Relaxed structures from a DFT study of a free-standing (101) film of 8 cation layers cut from polar orthorhombic (Pca21) Hf0.5Zr0.5O2; polar axis c, Hf and Zr in alternate planes, with 3 H2O taken up on each face per 37 Å² cell

They can include metastable forms, forms that only their symmetry keeps from distorting, and reference structures, such as a clean host or a free molecule. Many lattices were held, and may come from another functional. Learned potentials proposed many of the starting structures, and made any amorphous part.

A film (12 H, 8 Hf, 38 O and 8 Zr atoms), relaxed in r2SCAN+rVV10:
66
Lattice="5.0387 0 0 0 7.3042 0 0 0 32.3" pbc="T T F"
H 4.543 3.319 6.988
O 3.862 2.671 7.214
H 3.007 3.151 7.279
H 1.603 4.953 7.429
H 4.816 1.013 7.837
O 1.514 4.096 7.857
O 0.156 0.375 8.453
H 4.179 2.842 8.901
H 3.431 6.07 9.094
O 2.672 5.944 9.683
O 4.486 3.17 9.779
Zr 1.287 4.064 9.902
O 2.152 2.1 10.01
Hf 1.248 0.261 10.094
O 0.255 5.77 10.535
O 0.144 0.999 11.595
Zr 3.58 2.229 11.603
O 2.373 4.106 11.637
O 2.594 0.146 11.806
Hf 3.733 5.662 11.905
O 4.802 3.842 12.329
O 2.629 2.161 13.415
Zr 1.32 0.342 13.544
O 4.767 6.406 13.465
Hf 1.305 3.773 13.726
O 2.392 5.582 13.664
O 0.246 1.989 14.253
O 2.366 0.263 15.291
O 0.278 4.539 15.305
Zr 3.692 5.733 15.374
O 2.642 3.674 15.475
Hf 3.701 1.87 15.578
O 4.771 0.088 16.081
O 4.724 2.654 17.145
O 2.638 5.645 17.121
Zr 1.327 3.84 17.205
O 2.353 1.798 17.313
Hf 1.321 7.263 17.422
O 0.239 5.498 17.933
O 0.294 0.753 18.998
Zr 3.691 1.941 19.026
O 2.364 3.756 18.985
O 2.67 7.203 19.114
Hf 3.702 5.375 19.287
O 4.768 3.596 19.778
O 2.609 1.813 20.759
Zr 1.324 0.037 20.867
O 2.241 5.372 20.913
O 4.656 6.189 20.881
Hf 1.368 3.463 21.078
O 0.241 1.736 21.677
O 2.885 3.488 22.56
O 2.398 7.289 22.631
O 0.416 4.455 22.684
Zr 3.546 5.469 22.734
Hf 3.655 1.621 22.929
H 0.416 3.817 23.434
O 4.688 7.143 23.584
H 0.59 7.104 23.8
O 4.8 2.515 24.423
H 1.247 2.026 24.629
O 2.223 1.772 24.723
O 3.299 4.981 24.704
H 4.406 3.299 24.847
H 2.578 2.463 25.297
H 3.573 5.675 25.312

A film (12 H, 8 Hf, 38 O and 8 Zr atoms), relaxed in r2SCAN+rVV10:
66
Lattice="5.0387 0 0 0 7.3042 0 0 0 31.9" pbc="T T F"
H 1.324 0.392 6.991
H 0.305 4.391 7.221
H 1.338 5.595 7.511
O 1.142 4.598 7.648
O 1.734 7.114 7.636
H 3.855 0.426 8.197
O 4.44 0.882 8.813
H 4.296 2.471 8.78
H 3.26 5.582 8.863
O 4.315 3.308 9.325
O 1.973 2.17 9.632
O 2.601 5.688 9.556
Hf 1.235 0.245 9.653
Zr 1.12 4.05 9.899
O 0.164 5.892 10.203
Zr 3.582 2.131 11.137
O 2.598 0.151 11.34
O 0.24 1.104 11.339
O 2.438 3.988 11.457
Hf 3.69 5.647 11.584
O 4.95 3.854 11.79
Zr 1.328 0.352 13.142
O 2.746 2.078 13.057
O 4.73 6.453 13.102
O 2.356 5.63 13.292
Hf 1.377 3.716 13.385
O 0.32 2.02 13.936
O 2.349 0.264 14.943
O 0.293 4.567 14.898
Zr 3.704 5.757 15.007
O 2.669 3.688 15.076
Hf 3.707 1.858 15.194
O 4.763 0.106 15.724
O 2.647 5.648 16.747
O 4.72 2.69 16.762
Zr 1.33 3.855 16.824
O 2.361 1.821 16.928
Hf 1.34 7.277 17.032
O 0.245 5.513 17.547
O 0.306 0.782 18.602
Zr 3.699 1.964 18.64
O 2.364 3.775 18.601
O 2.677 7.215 18.731
Hf 3.715 5.385 18.909
O 4.771 3.612 19.41
O 2.625 1.848 20.375
Zr 1.333 0.051 20.464
O 4.672 6.209 20.49
O 2.258 5.366 20.553
Hf 1.365 3.477 20.721
O 0.249 1.734 21.279
O 2.413 0.018 22.213
O 2.82 3.466 22.272
O 0.357 4.44 22.314
Zr 3.524 5.472 22.376
Hf 3.686 1.634 22.527
H 0.36 3.809 23.09
O 4.702 7.132 23.194
H 0.624 7.092 23.287
O 4.968 2.488 23.979
H 1.41 2.01 24.286
O 3.054 5.272 24.317
O 2.35 1.635 24.408
H 2.226 0.735 24.731
H 4.487 2.867 24.724
H 3.536 5.856 24.909

A film (12 H, 8 Hf, 38 O and 8 Zr atoms), relaxed in r2SCAN+rVV10:
66
Lattice="5.0387 0 0 0 7.3042 0 0 0 33" pbc="T T F"
H 2.463 4.301 6.99
O 0.237 5.105 7.637
H 4.349 4.746 7.674
H 0.143 6.089 7.715
H 4.64 1.138 7.807
O 2.818 3.98 7.825
O 4.919 0.385 8.333
H 3.303 6.697 8.7
H 4.187 3.14 8.864
O 2.411 6.448 9.006
Zr 1.534 4.365 9.426
O 4.882 3.027 9.537
Hf 1.181 0.535 9.929
O 2.272 2.25 9.872
O 0.33 5.907 10.365
O 2.772 4.5 10.98
Zr 3.643 2.505 11.395
O 2.576 0.186 11.623
O 0.053 0.999 11.577
Hf 3.973 5.919 11.824
O 4.878 3.981 12.291
O 2.373 2.503 12.944
Zr 1.417 0.552 13.348
O 5.032 6.362 13.535
O 2.552 5.527 13.554
Hf 1.196 3.959 13.78
O 0.248 2.04 14.265
O 2.735 0.527 14.866
Zr 3.699 5.877 15.281
O 2.607 3.584 15.503
O 0.133 4.44 15.475
Hf 3.907 1.969 15.733
O 4.858 0.076 16.217
O 2.384 5.867 16.814
Zr 1.42 3.919 17.221
O 2.498 1.629 17.437
O 4.966 2.504 17.421
Hf 1.213 0.003 17.681
O 0.258 5.414 18.18
O 2.717 3.897 18.769
Zr 3.701 1.968 19.167
O 0.144 0.55 19.356
O 2.604 6.963 19.358
Hf 3.884 5.346 19.613
O 4.816 3.473 20.199
O 2.346 1.883 20.66
Zr 1.393 7.245 21.1
O 2.318 5.103 21.27
O 4.802 5.993 21.32
Hf 1.261 3.295 21.607
O 0.275 1.509 22.153
O 2.646 7.279 22.701
O 2.912 3.179 22.985
Zr 3.563 5.285 23.011
O 0.328 4.171 23.336
Hf 3.83 1.431 23.512
H 1.011 4.595 23.934
O 4.657 6.791 24.104
H 0.524 6.659 24.404
O 2.318 5.269 24.656
O 4.967 2.002 25.145
H 0.086 2.953 25.074
O 2.332 1.148 25.221
H 1.353 1.485 25.198
H 2.359 6.073 25.188
H 2.743 1.518 26.01
